Relaxed structures: Fm-3m YSb(100) on Pnna GeAsSe(001)

5 cells of YSb(100) on 2 of GeAsSe(001), with [031] along [100]; the film is strained by +4.1% and +4.0% in the plane and −1.1% along its normal. The learned potential PET-MAD placed the film on the substrate, for up to three pairs of terminations. DFT then relaxed up to 6 Å on each side of the interface, with the rest of the substrate held and the rest of the film rigid, and the same atoms of each slab alone.

The interface (32 As, 32 Ge, 20 Sb, 32 Se and 20 Y atoms), relaxed in r2SCAN+rVV10:
136
Lattice="10.1823 0 0 0 10.1889 0 0 0 48" pbc="T T F"
Se 4.739 1.583 7.284
Se 9.83 1.583 7.284
Se 2.9 8.609 7.282
Se 7.992 8.609 7.282
As 2.148 4.232 7.559
As 7.239 4.232 7.559
As 0.402 5.965 7.558
As 5.493 5.965 7.558
Ge 3.823 0 8.766
Ge 8.914 0 8.766
Ge 1.03 2.556 8.958
Ge 6.122 2.556 8.958
Ge 1.521 7.64 8.96
Ge 6.612 7.64 8.96
Ge 3.821 5.096 9.162
Ge 8.912 5.096 9.162
As 2.145 0.879 10.358
As 7.237 0.879 10.358
As 0.406 9.315 10.364
As 5.497 9.315 10.364
Se 4.718 3.491 10.638
Se 9.809 3.491 10.638
Se 2.925 6.698 10.637
Se 8.016 6.698 10.637
Se 2.181 3.502 13.261
Se 7.272 3.502 13.261
Se 0.365 6.687 13.261
Se 5.456 6.687 13.261
As 4.691 0.873 13.496
As 9.783 0.873 13.496
As 2.945 9.316 13.496
As 8.037 9.316 13.496
Ge 1.273 5.094 14.746
Ge 6.364 5.094 14.746
Ge 3.595 2.547 14.922
Ge 8.687 2.547 14.922
Ge 4.041 7.642 14.922
Ge 9.133 7.642 14.922
Ge 1.273 0 15.098
Ge 6.364 0 15.098
As 4.691 4.222 16.348
As 9.783 4.222 16.348
As 2.945 5.967 16.348
As 8.037 5.967 16.348
Se 2.181 1.592 16.583
Se 7.272 1.592 16.583
Se 0.365 8.597 16.583
Se 5.456 8.597 16.583
Se 4.726 1.592 19.182
Se 9.818 1.592 19.182
Se 2.91 8.597 19.182
Se 8.002 8.597 19.182
As 2.146 4.222 19.417
As 7.237 4.222 19.417
As 0.4 5.967 19.417
As 5.491 5.967 19.417
Ge 3.818 0 20.668
Ge 8.909 0 20.668
Ge 1.05 2.547 20.844
Ge 6.141 2.547 20.844
Ge 1.496 7.642 20.844
Ge 6.587 7.642 20.844
Ge 3.818 5.094 21.019
Ge 8.909 5.094 21.019
As 2.146 0.873 22.27
As 7.237 0.873 22.27
As 0.4 9.316 22.27
As 5.491 9.316 22.27
Se 4.726 3.502 22.505
Se 9.818 3.502 22.505
Se 2.91 6.687 22.505
Se 8.002 6.687 22.505
Se 2.065 3.521 24.945
Se 5.603 6.687 25.021
Se 7.397 3.471 25.244
As 4.723 0.809 25.284
Se 0.26 6.763 25.258
As 2.911 9.335 25.291
As 9.738 0.864 25.549
As 8.05 9.287 25.593
Ge 3.619 2.627 26.517
Ge 1.231 5.043 26.558
Ge 6.429 5.136 26.612
Ge 4.03 7.565 26.583
Ge 1.356 0.02 27.013
Ge 8.681 2.524 27.009
Ge 6.26 10.172 27.045
Ge 9.172 7.663 27.061
As 4.684 4.195 28.077
As 2.965 5.942 28.072
Se 2.313 1.739 28.318
As 9.866 4.214 28.342
As 8.05 5.907 28.369
Se 5.36 8.429 28.378
Se 7.014 1.652 28.552
Se 0.672 8.546 28.577
Sb 9.784 2.136 31.429
Sb 5.702 4.239 31.423
Sb 1.607 6.185 31.429
Sb 7.733 8.298 31.427
Sb 3.667 0.117 31.462
Y 8.74 5.229 31.535
Y 6.752 1.145 31.561
Y 2.636 3.116 31.596
Y 4.688 7.313 31.57
Y 0.585 9.279 31.556
Y 3.662 0.114 34.533
Y 9.761 2.155 34.52
Y 5.71 4.204 34.524
Y 1.613 6.23 34.524
Y 7.742 8.273 34.517
Sb 6.717 1.145 34.582
Sb 2.647 3.177 34.583
Sb 8.75 5.215 34.565
Sb 4.675 7.249 34.574
Sb 0.606 9.284 34.582
Sb 3.66 0.119 37.585
Sb 9.769 2.157 37.585
Sb 5.696 4.194 37.585
Sb 1.623 6.232 37.585
Sb 7.733 8.27 37.585
Y 6.718 1.137 37.651
Y 2.645 3.175 37.651
Y 8.754 5.213 37.651
Y 4.681 7.251 37.651
Y 0.608 9.289 37.651
Y 3.656 0.12 40.546
Y 9.766 2.158 40.546
Y 5.693 4.196 40.546
Y 1.62 6.233 40.546
Y 7.729 8.271 40.546
Sb 6.714 1.139 40.764
Sb 2.641 3.177 40.764
Sb 8.751 5.215 40.764
Sb 4.678 7.253 40.764
Sb 0.605 9.29 40.764

The strained slab of Fm-3m YSb(100) alone (20 Sb and 20 Y atoms), relaxed in r2SCAN+rVV10:
40
Lattice="10.1823 0 0 0 10.1889 0 0 0 22.4" pbc="T T F"
Sb 3.676 0.106 6.514
Sb 9.786 2.144 6.514
Sb 5.713 4.182 6.514
Sb 1.64 6.22 6.514
Sb 7.749 8.258 6.514
Y 6.731 1.124 6.733
Y 2.658 3.162 6.733
Y 8.768 5.201 6.733
Y 4.694 7.238 6.734
Y 0.622 9.276 6.733
Y 3.677 0.103 9.628
Y 9.788 2.142 9.628
Y 5.715 4.179 9.628
Y 1.642 6.217 9.628
Y 7.751 8.255 9.628
Sb 6.732 1.123 9.709
Sb 2.66 3.161 9.709
Sb 8.769 5.199 9.709
Sb 4.696 7.236 9.709
Sb 0.623 9.274 9.709
Sb 3.678 0.101 12.703
Sb 9.788 2.139 12.703
Sb 5.715 4.176 12.703
Sb 1.642 6.214 12.703
Sb 7.751 8.252 12.703
Y 6.736 1.119 12.769
Y 2.663 3.157 12.769
Y 8.773 5.195 12.769
Y 4.7 7.233 12.769
Y 0.627 9.271 12.769
Y 3.675 0.102 15.664
Y 9.784 2.14 15.664
Y 5.712 4.178 15.664
Y 1.639 6.215 15.664
Y 7.748 8.253 15.664
Sb 6.733 1.121 15.882
Sb 2.66 3.159 15.882
Sb 8.769 5.197 15.882
Sb 4.696 7.235 15.882
Sb 0.623 9.273 15.882
